Relaxed structures from a DFT study of Sn on Si's site next to interstitial Si in Si (Fd-3m)

They can include metastable forms, forms that only their symmetry keeps from distorting, and reference structures, such as a clean host or a free molecule. Many lattices were held, and may come from another functional. Learned potentials proposed many of the starting structures, and made any amorphous part.

A supercell with the defect (216 Si and 1 Sn atoms, charge +2), relaxed in r2SCAN:
217
Lattice="16.3327 0 0 0 0 16.3327 0 -16.3327 0" pbc="T T T"
Si 0.682 -15.652 0.687
Si 6.132 -15.652 0.689
Si 11.563 -15.655 0.686
Si 3.408 -12.926 0.683
Si 8.842 -12.931 0.686
Si 14.289 -12.928 0.688
Si 0.685 -10.202 0.686
Si 6.126 -10.206 0.682
Si 11.564 -10.208 0.686
Si 3.405 -7.485 0.681
Si 8.845 -7.486 0.682
Si 14.287 -7.491 0.696
Si 0.679 -4.768 0.686
Si 6.124 -4.767 0.681
Si 11.564 -4.768 0.686
Si 3.405 -2.045 0.685
Si 8.837 -2.047 0.69
Si 14.285 -2.046 0.686
Si 4.767 -14.288 2.041
Si 10.205 -14.289 2.042
Si 15.652 -14.29 2.041
Si 2.046 -11.566 2.039
Si 7.487 -11.565 2.041
Si 12.926 -11.567 2.043
Si 15.653 -8.85 2.041
Si 4.767 -8.844 2.039
Si 10.206 -8.845 2.043
Si 2.046 -6.125 2.039
Si 7.486 -6.125 2.041
Si 12.926 -6.125 2.044
Si 4.767 -3.406 2.04
Si 10.205 -3.406 2.043
Si 15.653 -3.404 2.042
Si 2.045 -0.682 2.041
Si 7.486 -0.682 2.042
Si 12.926 -0.681 2.042
Si 3.408 -15.655 3.398
Si 8.839 -15.652 3.395
Si 14.289 -15.651 3.397
Si 0.683 -12.928 3.395
Si 6.13 -12.93 3.397
Si 11.564 -12.927 3.4
Si 3.407 -10.207 3.397
Si 8.846 -10.206 3.402
Si 14.286 -10.201 3.397
Si 0.682 -7.491 3.388
Si 6.126 -7.486 3.401
Si 11.566 -7.485 3.403
Si 3.407 -4.767 3.398
Si 8.847 -4.767 3.403
Si 14.29 -4.768 3.398
Si 0.685 -2.046 3.398
Si 6.134 -2.046 3.394
Si 11.566 -2.045 3.4
Si 15.659 -11.555 4.743
Si 2.051 -8.837 4.749
Si 15.652 -6.141 4.742
Si 4.783 -0.68 4.744
Si 10.189 -0.688 4.745
Si 15.65 -0.683 4.75
Si 2.047 -14.285 4.752
Si 7.487 -14.288 4.76
Si 12.926 -14.292 4.753
Si 4.777 -11.563 4.751
Si 10.206 -11.567 4.76
Si 7.488 -8.844 4.76
Si 12.928 -8.843 4.76
Si 4.768 -6.124 4.759
Si 10.207 -6.126 4.762
Si 2.047 -3.407 4.754
Si 7.487 -3.406 4.76
Si 12.925 -3.412 4.755
Si 0.694 -15.666 6.104
Si 6.13 -15.655 6.119
Si 11.535 -15.646 6.091
Si 3.425 -12.937 6.103
Si 8.845 -12.926 6.12
Si 14.273 -12.892 6.091
Si 0.675 -10.185 6.102
Si 6.13 -10.207 6.12
Si 11.56 -10.198 6.116
Si 3.409 -7.486 6.118
Si 8.847 -7.485 6.122
Si 14.287 -7.483 6.118
Si 0.688 -4.796 6.091
Si 6.129 -4.767 6.12
Si 11.567 -4.766 6.124
Si 3.437 -2.051 6.09
Si 14.303 -2.06 6.104
Si 8.843 -2.044 6.122
Si 15.658 -14.254 7.412
Si 2.107 -11.504 7.42
Si 15.652 -3.455 7.442
Si 2.09 -0.683 7.437
Si 12.851 -0.741 7.404
Si 4.775 -14.286 7.48
Si 10.197 -14.293 7.481
Si 7.489 -11.566 7.481
Si 12.922 -11.552 7.477
Si 4.778 -8.837 7.476
Si 10.205 -8.843 7.483
Si 15.657 -8.834 7.478
Si 2.049 -6.13 7.478
Si 7.489 -6.125 7.481
Si 12.928 -6.126 7.483
Si 4.773 -3.407 7.481
Si 10.199 -3.411 7.481
Si 7.487 -0.682 7.482
Si 14.158 -15.6 8.711
Si 0.827 -2.185 8.7
Si 3.423 -15.667 8.834
Si 8.841 -15.652 8.845
Si 0.733 -12.852 8.795
Si 6.132 -12.928 8.845
Si 11.534 -12.892 8.829
Si 8.841 -10.202 8.842
Si 14.273 -10.18 8.83
Si 0.685 -7.482 8.843
Si 6.14 -7.491 8.845
Si 11.561 -7.483 8.844
Si 3.437 -4.796 8.839
Si 8.841 -4.768 8.848
Si 14.293 -4.775 8.849
Si 6.13 -2.046 8.842
Si 3.426 -10.185 8.853
Si 11.548 -2.059 8.861
Si 2.115 -14.253 10.202
Si 7.486 -14.29 10.208
Si 12.858 -14.253 10.212
Si 15.654 -14.327 10.208
Si 4.785 -11.555 10.201
Si 10.188 -11.555 10.214
Si 15.652 -11.501 10.208
Si 7.487 -8.85 10.207
Si 2.049 -8.834 10.203
Si 12.922 -8.834 10.212
Si 4.785 -6.141 10.208
Si 10.187 -6.142 10.207
Si 15.652 -6.132 10.208
Si 2.086 -3.455 10.208
Si 12.886 -3.456 10.208
Si 7.486 -3.404 10.208
Sn 15.652 -0.836 10.209
Si 4.777 -0.683 10.21
Si 10.195 -0.683 10.206
Si 6.13 -15.651 11.571
Si 11.549 -15.667 11.583
Si 3.437 -12.892 11.588
Si 8.84 -12.928 11.571
Si 14.242 -12.854 11.618
Si 0.697 -10.18 11.587
Si 6.131 -10.201 11.574
Si 11.546 -10.185 11.564
Si 3.409 -7.483 11.573
Si 8.832 -7.491 11.573
Si 14.287 -7.482 11.573
Si 0.678 -4.775 11.567
Si 6.13 -4.768 11.57
Si 11.534 -4.797 11.578
Si 3.424 -2.06 11.557
Si 8.841 -2.046 11.575
Si 0.818 -15.6 11.703
Si 14.142 -2.186 11.718
Si 4.774 -14.292 12.934
Si 10.197 -14.286 12.935
Si 2.05 -11.552 12.938
Si 7.484 -11.567 12.934
Si 4.768 -8.843 12.932
Si 10.194 -8.837 12.938
Si 15.648 -8.834 12.938
Si 2.044 -6.126 12.932
Si 7.483 -6.125 12.934
Si 12.923 -6.131 12.937
Si 4.773 -3.412 12.935
Si 10.198 -3.408 12.935
Si 7.485 -0.681 12.934
Si 15.648 -14.253 13.002
Si 12.866 -11.502 12.994
Si 15.652 -3.456 12.974
Si 2.124 -0.742 13.01
Si 12.88 -0.684 12.98
Si 8.842 -15.655 14.297
Si 14.277 -15.667 14.311
Si 3.437 -15.646 14.326
Si 0.699 -12.892 14.326
Si 6.127 -12.927 14.297
Si 11.549 -12.937 14.312
Si 3.412 -10.198 14.3
Si 8.842 -10.208 14.296
Si 14.296 -10.185 14.314
Si 0.683 -7.483 14.299
Si 6.125 -7.485 14.294
Si 11.562 -7.488 14.298
Si 3.403 -4.766 14.293
Si 8.841 -4.768 14.297
Si 14.282 -4.797 14.326
Si 0.667 -2.059 14.312
Si 11.533 -2.052 14.327
Si 6.128 -2.045 14.295
Si 2.046 -14.293 15.663
Si 7.485 -14.289 15.655
Si 12.925 -14.286 15.663
Si 4.767 -11.567 15.654
Si 10.197 -11.564 15.663
Si 15.646 -11.555 15.672
Si 2.044 -8.843 15.655
Si 7.485 -8.845 15.654
Si 12.922 -8.838 15.666
Si 4.765 -6.126 15.653
Si 10.205 -6.125 15.655
Si 15.653 -6.142 15.673
Si 2.047 -3.411 15.661
Si 7.485 -3.406 15.655
Si 12.926 -3.408 15.662
Si 4.783 -0.688 15.671
Si 10.188 -0.68 15.672
Si 15.654 -0.683 15.666
